Relaxed structures from a DFT study of these cases:
- bis(ethylbenzene)molybdenum adsorbed on a full inhibitor layer of butanethiol (bound by BuSH → C4H9S* + ½ H2; 5.6 per nm²) on bare TiN(100)
- the reaction Mo(PhEt)2 → C16H19Mo* + H* (by C-H scission, on the surface's metal atoms; Mo(PhEt)2 = bis(ethylbenzene)molybdenum) at a full inhibitor layer of butanethiol (bound by BuSH → C4H9S* + ½ H2; 5.6 per nm²) on bare TiN(100)
- the reaction [C4H9S]* + Mo(PhEt)2 → [C4H9S]Mo(PhEt)* + PhEt (Mo(PhEt)2 = bis(ethylbenzene)molybdenum) at a full inhibitor layer of butanethiol (bound by BuSH → C4H9S* + ½ H2; 5.6 per nm²) on bare TiN(100)
- the reaction Mo(PhEt)2 → Mo(PhEt)* + PhEt* (Mo(PhEt)2 = bis(ethylbenzene)molybdenum) at a full inhibitor layer of butanethiol (bound by BuSH → C4H9S* + ½ H2; 5.6 per nm²) on bare TiN(100)
- bis(ethylbenzene)molybdenum adsorbed on a full inhibitor layer of butanethiol (bound by BuSH → C4H9S* + ½ H2; 5.6 per nm²), less one molecule per cell, on bare TiN(100)
- the reaction [C4H9S]* + Mo(PhEt)2 → [C4H9S]Mo(PhEt)* + PhEt (Mo(PhEt)2 = bis(ethylbenzene)molybdenum) at a full inhibitor layer of butanethiol (bound by BuSH → C4H9S* + ½ H2; 5.6 per nm²), less one molecule per cell, on bare TiN(100)
- the reaction Mo(PhEt)2 → C16H19Mo* + H* (by C-H scission, on the surface's metal atoms; Mo(PhEt)2 = bis(ethylbenzene)molybdenum) at a full inhibitor layer of butanethiol (bound by BuSH → C4H9S* + ½ H2; 5.6 per nm²), less one molecule per cell, on bare TiN(100)
- the reaction Mo(PhEt)2 → Mo(PhEt)* + PhEt* (Mo(PhEt)2 = bis(ethylbenzene)molybdenum) at a full inhibitor layer of butanethiol (bound by BuSH → C4H9S* + ½ H2; 5.6 per nm²), less one molecule per cell, on bare TiN(100)

They can include metastable forms and reference structures, such as a clean host or a free molecule. Learned potentials proposed many of the starting structures, and made any amorphous part.

A slab (C52H101MoN80S9Ti80), relaxed in r2SCAN+rVV10 with the first 80 atoms held:
323
Lattice="13.3585 0 0 0 13.3585 0 0 0 32.5" pbc="T T F"
N 0 0 6
N 6.679 0 6
Ti 4.676 0.668 6
Ti 11.355 0.668 6
N 2.672 1.336 6
N 9.351 1.336 6
Ti 0.668 2.004 6
Ti 7.347 2.004 6
N 5.343 2.672 6
N 12.023 2.672 6
Ti 3.34 3.34 6
Ti 10.019 3.34 6
N 1.336 4.008 6
N 8.015 4.008 6
Ti 6.011 4.676 6
Ti 12.691 4.676 6
N 4.008 5.343 6
N 10.687 5.343 6
Ti 2.004 6.011 6
Ti 8.683 6.011 6
N 0 6.679 6
N 6.679 6.679 6
Ti 4.676 7.347 6
Ti 11.355 7.347 6
N 2.672 8.015 6
N 9.351 8.015 6
Ti 0.668 8.683 6
Ti 7.347 8.683 6
N 5.343 9.351 6
N 12.023 9.351 6
Ti 3.34 10.019 6
Ti 10.019 10.019 6
N 1.336 10.687 6
N 8.015 10.687 6
Ti 6.011 11.355 6
Ti 12.691 11.355 6
N 4.008 12.023 6
N 10.687 12.023 6
Ti 2.004 12.691 6
Ti 8.683 12.691 6
Ti 0 0 8.112
Ti 6.679 0 8.112
N 4.676 0.668 8.112
N 11.355 0.668 8.112
Ti 2.672 1.336 8.112
Ti 9.351 1.336 8.112
N 0.668 2.004 8.112
N 7.347 2.004 8.112
Ti 5.343 2.672 8.112
Ti 12.023 2.672 8.112
N 3.34 3.34 8.112
N 10.019 3.34 8.112
Ti 1.336 4.008 8.112
Ti 8.015 4.008 8.112
N 6.011 4.676 8.112
N 12.691 4.676 8.112
Ti 4.008 5.343 8.112
Ti 10.687 5.343 8.112
N 2.004 6.011 8.112
N 8.683 6.011 8.112
Ti 0 6.679 8.112
Ti 6.679 6.679 8.112
N 4.676 7.347 8.112
N 11.355 7.347 8.112
Ti 2.672 8.015 8.112
Ti 9.351 8.015 8.112
N 0.668 8.683 8.112
N 7.347 8.683 8.112
Ti 5.343 9.351 8.112
Ti 12.023 9.351 8.112
N 3.34 10.019 8.112
N 10.019 10.019 8.112
Ti 1.336 10.687 8.112
Ti 8.015 10.687 8.112
N 6.011 11.355 8.112
N 12.691 11.355 8.112
Ti 4.008 12.023 8.112
Ti 10.687 12.023 8.112
N 2.004 12.691 8.112
N 8.683 12.691 8.112
Ti 4.695 0.655 10.212
Ti 11.374 0.672 10.218
N 2.678 1.336 10.232
Ti 0.654 1.996 10.206
Ti 7.363 2.023 10.241
Ti 10.022 3.321 10.246
Ti 5.997 4.663 10.243
Ti 12.701 4.686 10.221
N 10.681 5.347 10.239
Ti 1.982 6.005 10.238
Ti 8.663 6.025 10.21
Ti 4.681 7.335 10.24
Ti 11.337 7.373 10.22
Ti 0.678 8.689 10.225
Ti 7.329 8.678 10.236
Ti 3.332 10 10.231
Ti 10.024 10.033 10.221
Ti 12.676 11.344 10.23
Ti 6.027 11.357 10.223
Ti 2.018 12.665 10.202
Ti 8.674 12.7 10.244
N 6.686 0.012 10.268
N 9.361 1.332 10.278
N 5.342 2.667 10.272
N 12.026 2.68 10.259
Ti 3.34 3.361 10.255
N 1.33 4.001 10.272
N 8.016 4.015 10.276
N 3.994 5.346 10.281
N 6.671 6.669 10.273
N 13.344 6.692 10.265
N 2.673 7.999 10.273
N 9.337 8.032 10.261
N 5.335 9.352 10.27
N 12.024 9.351 10.264
N 1.331 10.685 10.264
N 8.019 10.684 10.269
N 4.019 12.004 10.256
N 10.683 12.036 10.268
N 0.012 13.341 10.259
N 4.624 0.62 12.247
N 11.446 0.695 12.248
Ti 2.692 1.333 12.211
N 0.715 1.933 12.234
Ti 10.677 5.347 12.22
N 8.724 6.054 12.243
N 2.078 12.698 12.224
N 7.419 2.039 12.298
N 5.942 4.642 12.311
N 12.651 4.743 12.287
N 1.908 5.981 12.294
N 11.277 7.341 12.278
N 4.723 7.371 12.28
N 0.716 8.709 12.268
N 7.278 8.654 12.295
N 3.275 9.98 12.292
N 10.074 10.059 12.255
N 12.632 11.33 12.298
N 6.071 11.385 12.258
N 8.621 12.669 12.299
Ti 6.667 0.042 12.367
Ti 9.391 1.336 12.385
Ti 5.345 2.667 12.384
Ti 12.067 2.667 12.367
N 3.325 3.327 12.444
N 10.037 3.347 12.418
Ti 1.28 4 12.364
Ti 8.021 4.026 12.39
Ti 3.971 5.336 12.4
Ti 6.692 6.645 12.379
Ti 13.323 6.724 12.363
Ti 2.684 7.981 12.372
Ti 9.327 8.06 12.365
Ti 12.031 9.339 12.374
Ti 5.336 9.368 12.378
Ti 1.331 10.707 12.369
Ti 8.025 10.681 12.372
Ti 4.032 11.978 12.355
Ti 10.683 12.056 12.375
Ti 0.035 13.316 12.363
S 10.286 0.122 14.502
S 6.053 1.478 14.533
S 13.352 3.005 14.517
S 3.566 6.694 14.542
S 8.925 9.491 14.514
S 4.923 10.786 14.52
S 0.974 12.18 14.498
S 7.672 5.421 14.555
S 12.9 8.168 14.555
H 3.897 0.416 14.735
H 12.139 5.034 14.903
H 10.389 3.347 15.074
H 1.344 5.934 15.104
H 8.079 12.687 15.078
H 10.682 7.462 15.238
H 6.749 8.683 15.189
H 2.745 9.945 15.155
H 12.146 11.466 15.227
H 5.53 4.571 15.254
C 4.582 0.915 15.435
H 3.493 2.774 15.454
C 12.339 4.14 15.505
C 8.998 12.898 15.637
C 2.287 6.024 15.656
C 11.641 7.604 15.749
C 7.705 8.845 15.699
C 3.694 10.106 15.68
C 13.108 11.63 15.723
C 6.477 4.763 15.767
C 11.044 3.463 15.943
H 2.596 5.018 15.953
H 8.068 7.867 16.024
H 4.061 9.124 15.989
H 4.908 0.139 16.133
H 6.86 3.797 16.109
H 11.965 6.634 16.128
H 0.089 10.664 16.104
H 9.339 11.95 16.059
C 3.863 2.032 16.176
H 2.015 0.956 16.324
H 8.383 1.497 16.255
H 11.278 2.446 16.278
H 12.646 0.25 16.415
H 12.939 4.45 16.364
H 1.768 7.907 16.533
H 11.084 9.521 16.549
H 7.099 10.731 16.521
H 3.019 11.948 16.548
H 5.902 6.675 16.553
C 8.735 0.571 16.722
H 10.034 5.205 16.745
H 4.571 2.556 16.827
C 12.978 12.655 16.841
C 6.268 5.716 16.935
C 2.121 6.927 16.871
C 11.497 8.575 16.913
C 7.536 9.793 16.878
C 3.501 11.023 16.879
C 2.7 1.483 16.996
H 1.509 3.281 17.053
C 10.305 4.191 17.061
H 9.672 0.811 17.239
H 9.356 3.666 17.229
H 6.816 13.092 17.193
H 3.102 7.086 17.33
H 12.493 8.797 17.316
H 8.523 10.041 17.287
H 4.483 11.303 17.28
H 0.607 12.834 17.28
H 7.231 5.915 17.423
H 4.323 4.969 17.46
H 0.164 6.279 17.465
H 11.034 12.009 17.499
H 9.618 7.806 17.638
H 5.683 8.953 17.574
H 1.69 10.103 17.586
C 7.705 0.082 17.731
H 3.085 0.736 17.7
C 1.937 2.559 17.752
C 1.158 6.369 17.914
C 12.018 12.21 17.937
C 5.277 5.171 17.96
C 10.619 8.019 18.03
C 6.667 9.207 17.985
C 2.675 10.375 17.984
H 6.859 2.013 18.208
H 1.465 5.354 18.19
H 1.111 2.133 18.329
H 5.633 4.202 18.333
H 11.974 4.882 18.284
H 7.103 8.262 18.328
H 3.149 9.434 18.285
H 8.102 12.566 18.26
H 2.59 3.101 18.444
C 11.106 4.221 18.354
H 11.027 7.056 18.362
H 12.363 11.26 18.36
H 11.544 0.846 18.634
H 11.486 3.222 18.588
C 7.312 1.161 18.727
H 4.671 7.08 18.798
H 0.747 8.248 18.924
H 10.141 9.945 18.914
H 6.046 11.096 18.856
H 2.001 12.206 18.938
C 11.886 13.249 19.044
C 5.052 6.113 19.136
H 10.506 4.551 19.203
C 1.069 7.232 19.166
C 10.523 8.967 19.219
C 6.502 10.153 19.167
C 2.508 11.274 19.202
H 8.184 1.534 19.275
H 8.187 4.145 19.262
H 12.848 0.069 19.532
H 6.59 0.79 19.459
H 7.47 10.391 19.615
H 3.48 11.537 19.628
H 5.981 6.298 19.679
H 2.04 7.306 19.662
H 11.505 9.126 19.672
H 4.331 5.698 19.846
H 11.174 12.938 19.812
H 0.355 6.819 19.884
H 5.871 9.715 19.944
H 9.856 8.578 19.992
H 1.921 10.785 19.983
H 9.325 6.165 20.207
C 7.943 4.487 20.262
H 11.046 2.361 20.626
H 6.497 2.914 20.628
H 12.141 4.674 20.695
C 8.586 5.632 20.798
C 6.981 3.793 21.032
H 7.875 8.661 21.276
H 0.355 2.876 21.442
H 1.122 4.466 21.516
H 9.281 0.914 21.632
C 10.683 2.572 21.625
C 12.322 4.512 21.759
C 0.33 3.847 21.942
C 8.288 6.089 22.109
C 9.681 1.748 22.196
Mo 8.923 3.89 22.233
H 12.319 5.497 22.236
H 9.91 7.464 22.197
C 11.211 3.682 22.338
C 6.678 4.233 22.342
C 8.055 8.567 22.348
C 8.92 7.34 22.646
H 8.536 9.483 22.694
H 7.083 8.483 22.837
H 5.958 3.691 22.943
C 7.328 5.376 22.874
H 0.551 3.685 22.999
C 9.2 2.018 23.501
C 10.708 3.948 23.64
H 9.069 7.241 23.724
H 8.427 1.397 23.935
H 7.102 5.706 23.883
C 9.712 3.123 24.222
H 11.091 4.801 24.19
H 9.335 3.347 25.212

A slab (C52H101MoN80S9Ti80), relaxed in r2SCAN+rVV10 with the first 80 atoms held:
323
Lattice="13.3585 0 0 0 13.3585 0 0 0 32.5" pbc="T T F"
N 0 0 6
N 6.679 0 6
Ti 4.676 0.668 6
Ti 11.355 0.668 6
N 2.672 1.336 6
N 9.351 1.336 6
Ti 0.668 2.004 6
Ti 7.347 2.004 6
N 5.343 2.672 6
N 12.023 2.672 6
Ti 3.34 3.34 6
Ti 10.019 3.34 6
N 1.336 4.008 6
N 8.015 4.008 6
Ti 6.011 4.676 6
Ti 12.691 4.676 6
N 4.008 5.343 6
N 10.687 5.343 6
Ti 2.004 6.011 6
Ti 8.683 6.011 6
N 0 6.679 6
N 6.679 6.679 6
Ti 4.676 7.347 6
Ti 11.355 7.347 6
N 2.672 8.015 6
N 9.351 8.015 6
Ti 0.668 8.683 6
Ti 7.347 8.683 6
N 5.343 9.351 6
N 12.023 9.351 6
Ti 3.34 10.019 6
Ti 10.019 10.019 6
N 1.336 10.687 6
N 8.015 10.687 6
Ti 6.011 11.355 6
Ti 12.691 11.355 6
N 4.008 12.023 6
N 10.687 12.023 6
Ti 2.004 12.691 6
Ti 8.683 12.691 6
Ti 0 0 8.112
Ti 6.679 0 8.112
N 4.676 0.668 8.112
N 11.355 0.668 8.112
Ti 2.672 1.336 8.112
Ti 9.351 1.336 8.112
N 0.668 2.004 8.112
N 7.347 2.004 8.112
Ti 5.343 2.672 8.112
Ti 12.023 2.672 8.112
N 3.34 3.34 8.112
N 10.019 3.34 8.112
Ti 1.336 4.008 8.112
Ti 8.015 4.008 8.112
N 6.011 4.676 8.112
N 12.691 4.676 8.112
Ti 4.008 5.343 8.112
Ti 10.687 5.343 8.112
N 2.004 6.011 8.112
N 8.683 6.011 8.112
Ti 0 6.679 8.112
Ti 6.679 6.679 8.112
N 4.676 7.347 8.112
N 11.355 7.347 8.112
Ti 2.672 8.015 8.112
Ti 9.351 8.015 8.112
N 0.668 8.683 8.112
N 7.347 8.683 8.112
Ti 5.343 9.351 8.112
Ti 12.023 9.351 8.112
N 3.34 10.019 8.112
N 10.019 10.019 8.112
Ti 1.336 10.687 8.112
Ti 8.015 10.687 8.112
N 6.011 11.355 8.112
N 12.691 11.355 8.112
Ti 4.008 12.023 8.112
Ti 10.687 12.023 8.112
N 2.004 12.691 8.112
N 8.683 12.691 8.112
Ti 4.695 0.655 10.211
Ti 11.374 0.672 10.218
N 2.679 1.336 10.232
Ti 0.654 1.996 10.206
Ti 7.363 2.023 10.241
Ti 10.022 3.321 10.246
Ti 5.997 4.662 10.243
Ti 12.701 4.686 10.221
N 10.681 5.347 10.239
Ti 1.982 6.005 10.238
Ti 8.663 6.025 10.21
Ti 4.681 7.335 10.24
Ti 11.337 7.373 10.22
Ti 0.678 8.689 10.225
Ti 7.329 8.678 10.236
Ti 3.332 10 10.231
Ti 10.024 10.033 10.221
Ti 12.677 11.344 10.23
Ti 6.027 11.357 10.223
Ti 2.019 12.665 10.202
Ti 8.675 12.7 10.244
N 6.686 0.012 10.268
N 9.361 1.332 10.278
N 5.342 2.667 10.272
N 12.027 2.68 10.259
Ti 3.34 3.361 10.255
N 1.33 4.001 10.272
N 8.016 4.015 10.276
N 3.994 5.346 10.281
N 6.671 6.669 10.273
N 13.344 6.692 10.265
N 2.673 7.999 10.273
N 9.337 8.032 10.261
N 5.336 9.352 10.27
N 12.024 9.351 10.264
N 1.331 10.685 10.264
N 8.019 10.684 10.269
N 4.019 12.004 10.256
N 10.683 12.036 10.268
N 0.012 13.341 10.259
N 4.624 0.62 12.247
N 11.446 0.694 12.248
Ti 2.692 1.333 12.211
N 0.715 1.933 12.235
Ti 10.678 5.347 12.22
N 8.724 6.054 12.243
N 2.078 12.698 12.224
N 7.419 2.038 12.299
N 5.942 4.642 12.311
N 12.651 4.743 12.287
N 1.909 5.981 12.294
N 11.277 7.341 12.278
N 4.723 7.371 12.28
N 0.716 8.709 12.268
N 7.278 8.654 12.295
N 3.275 9.98 12.292
N 10.074 10.058 12.255
N 12.632 11.33 12.298
N 6.071 11.385 12.258
N 8.622 12.669 12.298
Ti 6.667 0.042 12.366
Ti 9.391 1.336 12.386
Ti 5.346 2.667 12.384
Ti 12.067 2.666 12.367
N 3.325 3.327 12.444
N 10.037 3.347 12.418
Ti 1.28 3.999 12.364
Ti 8.021 4.026 12.391
Ti 3.971 5.336 12.4
Ti 6.692 6.645 12.379
Ti 13.323 6.723 12.363
Ti 2.684 7.981 12.372
Ti 9.327 8.06 12.365
Ti 12.032 9.339 12.375
Ti 5.336 9.368 12.378
Ti 1.331 10.707 12.369
Ti 8.025 10.681 12.373
Ti 4.032 11.978 12.355
Ti 10.683 12.056 12.375
Ti 0.035 13.317 12.363
S 10.285 0.122 14.502
S 6.052 1.476 14.533
S 13.35 3.005 14.517
S 3.569 6.693 14.543
S 8.925 9.49 14.514
S 4.923 10.785 14.52
S 0.974 12.179 14.497
S 7.673 5.42 14.556
S 12.903 8.168 14.555
H 3.894 0.42 14.731
H 12.137 5.034 14.899
H 10.385 3.35 15.071
H 1.349 5.93 15.108
H 8.077 12.691 15.078
H 10.686 7.458 15.24
H 6.75 8.681 15.189
H 2.746 9.942 15.155
H 12.147 11.463 15.226
H 5.53 4.571 15.256
C 4.58 0.913 15.434
H 3.501 2.778 15.461
C 12.336 4.141 15.503
C 8.997 12.899 15.637
C 2.292 6.021 15.658
C 7.705 8.844 15.699
C 3.694 10.105 15.679
C 13.109 11.629 15.722
C 6.479 4.76 15.768
C 11.645 7.603 15.75
C 11.04 3.466 15.941
H 2.603 5.016 15.955
H 8.068 7.865 16.024
H 4.063 9.123 15.989
H 4.904 0.133 16.127
H 6.862 3.793 16.107
H 11.971 6.634 16.13
H 0.091 10.663 16.103
H 9.336 11.949 16.057
C 3.865 2.03 16.179
H 2.01 0.963 16.314
H 8.386 1.498 16.259
H 11.272 2.449 16.277
H 12.646 0.249 16.414
H 12.936 4.452 16.361
H 1.773 7.904 16.536
H 11.085 9.52 16.547
H 7.097 10.729 16.521
H 3.016 11.946 16.548
H 5.906 6.669 16.56
C 8.737 0.57 16.724
H 10.04 5.214 16.742
H 4.573 2.546 16.836
C 12.977 12.653 16.84
C 6.274 5.71 16.939
C 2.126 6.924 16.873
C 11.499 8.575 16.912
C 7.535 9.791 16.878
C 3.5 11.022 16.879
C 2.696 1.482 16.991
H 1.515 3.286 17.056
C 10.302 4.198 17.057
H 9.676 0.808 17.239
H 9.349 3.681 17.222
H 6.814 13.103 17.198
H 3.108 7.084 17.332
H 12.494 8.799 17.316
H 8.522 10.039 17.287
H 4.481 11.304 17.28
H 0.605 12.833 17.28
H 7.239 5.908 17.424
H 4.331 4.961 17.468
H 0.171 6.271 17.468
H 11.032 12.008 17.494
H 9.622 7.803 17.638
H 5.684 8.949 17.575
H 1.692 10.097 17.587
C 7.709 0.082 17.734
H 3.075 0.728 17.692
C 1.936 2.557 17.752
C 1.165 6.365 17.917
C 12.016 12.209 17.934
C 5.286 5.162 17.966
C 10.622 8.018 18.03
C 6.667 9.205 17.985
C 2.676 10.372 17.985
H 6.882 2.017 18.23
H 1.474 5.351 18.195
H 1.107 2.132 18.324
H 5.644 4.193 18.335
H 11.983 4.86 18.278
H 7.104 8.26 18.329
H 3.153 9.432 18.286
H 8.101 12.56 18.255
H 2.59 3.091 18.449
C 11.1 4.22 18.352
H 11.033 7.057 18.364
H 12.36 11.258 18.358
H 11.545 0.844 18.63
H 11.457 3.213 18.594
C 7.329 1.157 18.74
H 4.683 7.07 18.809
H 0.747 8.244 18.924
H 10.14 9.945 18.909
H 6.046 11.094 18.856
H 1.995 12.2 18.938
C 11.882 13.247 19.041
C 5.064 6.103 19.144
H 10.508 4.569 19.198
C 1.072 7.23 19.168
C 10.522 8.968 19.217
C 6.501 10.151 19.167
C 2.507 11.271 19.202
H 8.206 1.518 19.287
H 8.198 4.135 19.276
H 12.842 0.063 19.535
H 6.606 0.787 19.472
H 7.47 10.389 19.616
H 3.478 11.539 19.626
H 5.995 6.286 19.685
H 2.043 7.308 19.664
H 11.504 9.129 19.672
H 11.164 12.937 19.806
H 4.345 5.686 19.854
H 0.36 6.815 19.886
H 5.869 9.714 19.944
H 9.854 8.58 19.989
H 1.924 10.78 19.984
H 9.33 6.163 20.208
C 7.96 4.477 20.276
H 11.031 2.303 20.635
H 12.216 4.533 20.647
H 6.524 2.898 20.656
C 8.602 5.626 20.807
C 7.007 3.78 21.055
H 7.875 8.643 21.271
H 1.174 4.378 21.539
C 10.69 2.533 21.638
H 0.405 2.787 21.562
H 9.253 0.904 21.687
C 12.368 4.442 21.723
C 0.369 3.792 21.988
H 12.35 5.455 22.136
C 8.311 6.083 22.119
C 9.683 1.734 22.236
Mo 8.953 3.887 22.244
H 9.924 7.469 22.192
C 11.244 3.644 22.325
C 8.062 8.56 22.342
C 6.71 4.221 22.366
C 8.937 7.342 22.646
H 8.538 9.483 22.677
H 7.093 8.475 22.838
C 7.358 5.368 22.892
H 5.994 3.679 22.971
H 0.562 3.708 23.06
C 9.224 2.035 23.542
C 10.761 3.945 23.626
H 9.09 7.251 23.724
H 7.135 5.701 23.9
H 8.438 1.441 23.993
C 9.761 3.145 24.236
H 11.157 4.808 24.151
H 9.389 3.401 25.221

A slab (C36H81N80S9Ti80), relaxed in r2SCAN+rVV10 with the first 80 atoms held:
286
Lattice="13.3585 0 0 0 13.3585 0 0 0 27.5" pbc="T T F"
N 0 0 6
N 6.679 0 6
Ti 4.676 0.668 6
Ti 11.355 0.668 6
N 2.672 1.336 6
N 9.351 1.336 6
Ti 0.668 2.004 6
Ti 7.347 2.004 6
N 5.343 2.672 6
N 12.023 2.672 6
Ti 3.34 3.34 6
Ti 10.019 3.34 6
N 1.336 4.008 6
N 8.015 4.008 6
Ti 6.011 4.676 6
Ti 12.691 4.676 6
N 4.008 5.343 6
N 10.687 5.343 6
Ti 2.004 6.011 6
Ti 8.683 6.011 6
N 0 6.679 6
N 6.679 6.679 6
Ti 4.676 7.347 6
Ti 11.355 7.347 6
N 2.672 8.015 6
N 9.351 8.015 6
Ti 0.668 8.683 6
Ti 7.347 8.683 6
N 5.343 9.351 6
N 12.023 9.351 6
Ti 3.34 10.019 6
Ti 10.019 10.019 6
N 1.336 10.687 6
N 8.015 10.687 6
Ti 6.011 11.355 6
Ti 12.691 11.355 6
N 4.008 12.023 6
N 10.687 12.023 6
Ti 2.004 12.691 6
Ti 8.683 12.691 6
Ti 0 0 8.112
Ti 6.679 0 8.112
N 4.676 0.668 8.112
N 11.355 0.668 8.112
Ti 2.672 1.336 8.112
Ti 9.351 1.336 8.112
N 0.668 2.004 8.112
N 7.347 2.004 8.112
Ti 5.343 2.672 8.112
Ti 12.023 2.672 8.112
N 3.34 3.34 8.112
N 10.019 3.34 8.112
Ti 1.336 4.008 8.112
Ti 8.015 4.008 8.112
N 6.011 4.676 8.112
N 12.691 4.676 8.112
Ti 4.008 5.343 8.112
Ti 10.687 5.343 8.112
N 2.004 6.011 8.112
N 8.683 6.011 8.112
Ti 0 6.679 8.112
Ti 6.679 6.679 8.112
N 4.676 7.347 8.112
N 11.355 7.347 8.112
Ti 2.672 8.015 8.112
Ti 9.351 8.015 8.112
N 0.668 8.683 8.112
N 7.347 8.683 8.112
Ti 5.343 9.351 8.112
Ti 12.023 9.351 8.112
N 3.34 10.019 8.112
N 10.019 10.019 8.112
Ti 1.336 10.687 8.112
Ti 8.015 10.687 8.112
N 6.011 11.355 8.112
N 12.691 11.355 8.112
Ti 4.008 12.023 8.112
Ti 10.687 12.023 8.112
N 2.004 12.691 8.112
N 8.683 12.691 8.112
Ti 4.682 0.652 10.226
Ti 11.375 0.678 10.229
N 2.668 1.337 10.243
Ti 0.634 1.994 10.228
Ti 7.356 2.02 10.231
Ti 3.352 3.346 10.248
Ti 10.036 3.313 10.246
N 1.335 4.003 10.245
Ti 5.998 4.661 10.239
Ti 12.688 4.673 10.218
N 10.682 5.342 10.237
Ti 1.99 6.02 10.22
Ti 8.671 6.02 10.209
Ti 4.689 7.338 10.232
Ti 11.344 7.364 10.216
Ti 0.678 8.692 10.221
Ti 7.331 8.675 10.231
Ti 3.331 10.002 10.233
Ti 10.025 10.03 10.216
Ti 6.024 11.355 10.223
Ti 12.677 11.355 10.238
Ti 2.014 12.679 10.222
Ti 8.675 12.695 10.242
N 6.681 0.008 10.263
N 9.358 1.329 10.273
N 5.343 2.661 10.276
N 12.022 2.678 10.255
N 8.019 4.013 10.273
N 3.998 5.343 10.27
N 6.676 6.666 10.27
N 13.347 6.687 10.258
N 2.677 8.004 10.27
N 9.341 8.027 10.257
N 5.337 9.352 10.266
N 12.027 9.351 10.265
N 1.33 10.691 10.268
N 8.018 10.68 10.268
N 4.014 12.006 10.267
N 10.682 12.036 10.27
N 0.01 13.347 10.274
N 11.422 0.686 12.247
Ti 2.676 1.349 12.247
Ti 1.312 4.016 12.242
Ti 10.688 5.344 12.221
N 8.733 6.051 12.236
N 10.075 10.055 12.243
N 4.62 0.62 12.274
N 7.414 2.043 12.271
N 5.946 4.637 12.305
N 12.685 4.717 12.316
N 1.919 5.988 12.27
N 11.283 7.332 12.268
N 4.73 7.369 12.273
N 7.284 8.649 12.295
N 0.722 8.713 12.259
N 3.277 9.981 12.29
N 12.622 11.325 12.293
N 6.069 11.38 12.267
N 2.069 12.698 12.256
N 8.609 12.656 12.282
Ti 6.674 0.025 12.371
Ti 9.367 1.329 12.377
N 0.682 1.993 12.355
Ti 5.346 2.644 12.375
N 3.332 3.337 12.42
N 10.022 3.345 12.401
Ti 8.019 4.027 12.386
Ti 3.993 5.331 12.382
Ti 6.698 6.646 12.373
Ti 13.341 6.712 12.364
Ti 2.686 7.975 12.361
Ti 9.336 8.047 12.366
Ti 12.032 9.324 12.356
Ti 5.34 9.357 12.383
Ti 1.323 10.707 12.375
Ti 8.027 10.666 12.365
Ti 4.032 11.976 12.358
Ti 10.676 12.051 12.384
Ti 0.033 13.326 12.395
Ti 12.052 2.673 12.495
S 10.173 0.096 14.49
S 6.254 1.38 14.519
S 7.687 5.404 14.528
S 3.59 6.62 14.519
S 12.957 8.013 14.514
S 9.017 9.413 14.509
S 4.943 10.656 14.547
S 0.853 12.137 14.532
H 2.738 1.256 14.572
S 12.372 2.775 14.848
H 4.313 0.047 15.026
H 1.719 2.655 15.017
H 10.792 7.072 15.033
H 2.793 9.685 14.96
H 1.379 5.821 15.085
H 12.168 10.981 15.131
H 10.621 4.409 15.237
H 5.544 4.576 15.202
H 8.038 12.509 15.157
H 10.009 2.759 15.275
H 6.882 8.619 15.316
C 2.381 1.882 15.407
H 4.099 3.16 15.541
C 5.097 0.519 15.624
C 10.833 3.399 15.603
C 2.331 5.905 15.623
C 11.743 7.168 15.573
C 3.661 9.899 15.594
C 12.795 11.744 15.608
H 12.214 12.667 15.647
C 6.495 4.721 15.721
C 7.886 8.706 15.746
C 8.982 12.743 15.662
H 12.126 6.16 15.766
H 2.656 4.898 15.892
H 4.053 8.935 15.928
H 1.77 1.207 16.011
H 6.864 3.738 16.023
H 8.24 7.694 15.951
H 9.417 11.797 15.994
H 5.665 13.055 16.06
C 3.548 2.461 16.178
H 2.934 11.739 16.448
H 8.23 1.213 16.487
H 5.89 6.586 16.59
H 1.771 7.743 16.58
H 11.091 8.899 16.645
C 4.505 1.401 16.709
C 8.766 0.325 16.84
H 7.349 10.491 16.808
C 3.236 10.742 16.785
C 6.315 5.633 16.923
C 2.174 6.765 16.87
C 11.541 7.927 16.875
H 3.161 3.043 17.019
C 7.87 9.55 17.012
H 0.185 10.303 17.03
C 13.17 11.332 17.022
C 10.921 3.404 17.121
H 9.739 0.668 17.208
H 2.332 10.276 17.193
H 5.311 1.877 17.275
H 9.274 4.766 17.314
H 3.164 6.949 17.303
H 12.517 8.13 17.328
H 8.898 9.816 17.285
H 3.967 0.75 17.409
H 11.722 4.081 17.442
H 7.295 5.858 17.359
H 9.684 6.999 17.421
H 0.623 11.969 17.39
H 11.21 2.406 17.47
H 8.828 3.086 17.473
H 0.276 5.972 17.51
H 5.159 11.352 17.544
H 4.43 4.827 17.571
H 11.15 10.842 17.599
H 7.037 12.663 17.624
C 9.595 3.816 17.752
C 1.277 6.132 17.926
C 10.673 7.161 17.863
H 6.199 8.538 17.901
C 4.258 10.843 17.904
H 11.615 12.496 17.938
C 5.422 5.016 17.994
H 11.104 6.166 18.012
C 11.977 11.461 17.966
C 8.001 13.037 17.988
H 1.661 5.137 18.182
C 7.213 8.833 18.185
H 4.572 9.833 18.188
H 5.826 4.037 18.278
H 8.552 12.158 18.338
H 7.75 7.9 18.383
H 7.218 1.522 18.825
H 0.817 7.99 18.947
H 3.346 12.558 18.88
H 4.852 6.861 18.987
C 7.769 0.635 19.149
H 10.164 8.88 19.084
C 3.698 11.553 19.129
C 5.292 5.891 19.234
C 1.193 6.99 19.182
C 10.538 7.862 19.207
C 9.663 3.933 19.267
H 6.65 10.617 19.286
H 12.699 10.047 19.441
C 12.327 11.074 19.395
C 7.175 9.675 19.453
H 2.845 11.002 19.535
H 8.718 0.976 19.568
H 10.376 4.702 19.574
H 2.18 7.112 19.635
H 9.984 2.992 19.72
H 8.69 4.191 19.693
H 6.27 6.083 19.683
H 11.505 7.926 19.711
H 8.185 9.919 19.791
H 13.109 11.726 19.792
H 0.531 6.551 19.931
H 9.85 7.331 19.869
H 4.442 11.648 19.921
H 7.199 0.161 19.951
H 4.661 5.421 19.991
H 11.463 11.142 20.059
H 6.671 9.148 20.266
